Relaxed structures: Pm-3m ZrIr3(100) on Im-3m Fe(100)

1 cell of ZrIr3(100) on 2 of Fe(100), with [001] along [01-1]; the film is strained by +2.4% and +2.4% in the plane and −1.8% along its normal. The learned potential PET-MAD placed the film on the substrate, for up to three pairs of terminations. DFT then relaxed up to 6 Å on each side of the interface, with the rest of the substrate held and the rest of the film rigid, and the same atoms of each slab alone.

The interface (18 Fe, 9 Ir and 3 Zr atoms), relaxed in r2SCAN+rVV10:
30
Lattice="2.855 2.855 0 -2.855 2.855 0 0 0 35.84" pbc="T T F"
Fe 0 0 6.547
Fe 0 2.855 6.547
Fe -1.427 1.427 7.975
Fe 1.427 1.427 7.975
Fe 0 0 9.402
Fe 0 2.855 9.402
Fe -1.427 1.427 10.83
Fe 1.427 1.427 10.83
Fe 0 0 12.257
Fe 0 2.855 12.257
Fe 1.426 1.428 13.682
Fe 1.426 4.283 13.682
Fe -0.003 2.856 15.134
Fe 2.852 2.856 15.13
Fe 1.424 1.429 16.544
Fe 1.424 4.283 16.544
Fe -0.005 2.856 17.995
Fe 2.85 2.856 17.996
Ir 1.421 1.429 19.553
Ir 1.422 4.284 19.553
Zr -0.007 2.857 21.545
Ir 2.848 2.857 21.49
Ir 1.42 1.43 23.455
Ir 1.42 4.284 23.455
Zr -0.01 2.858 25.344
Ir 2.849 2.856 25.389
Ir 1.424 1.429 27.342
Ir 1.422 4.283 27.342
Zr -0.006 2.858 29.221
Ir 2.852 2.854 29.179

The strained slab of Pm-3m ZrIr3(100) alone (9 Ir and 3 Zr atoms), relaxed in r2SCAN+rVV10:
12
Lattice="2.855 2.855 0 -2.855 2.855 0 0 0 23.04" pbc="T T F"
Ir -1.428 1.43 6.748
Ir 1.426 1.427 6.748
Ir -0.001 0.001 8.538
Zr -0.001 2.857 8.581
Ir -1.429 1.428 10.532
Ir 1.426 1.429 10.532
Ir 0 0.001 12.45
Zr -0.004 2.857 12.404
Ir -1.427 1.427 14.402
Ir -1.425 4.284 14.402
Ir -2.852 2.854 16.24
Zr 0 2.857 16.282
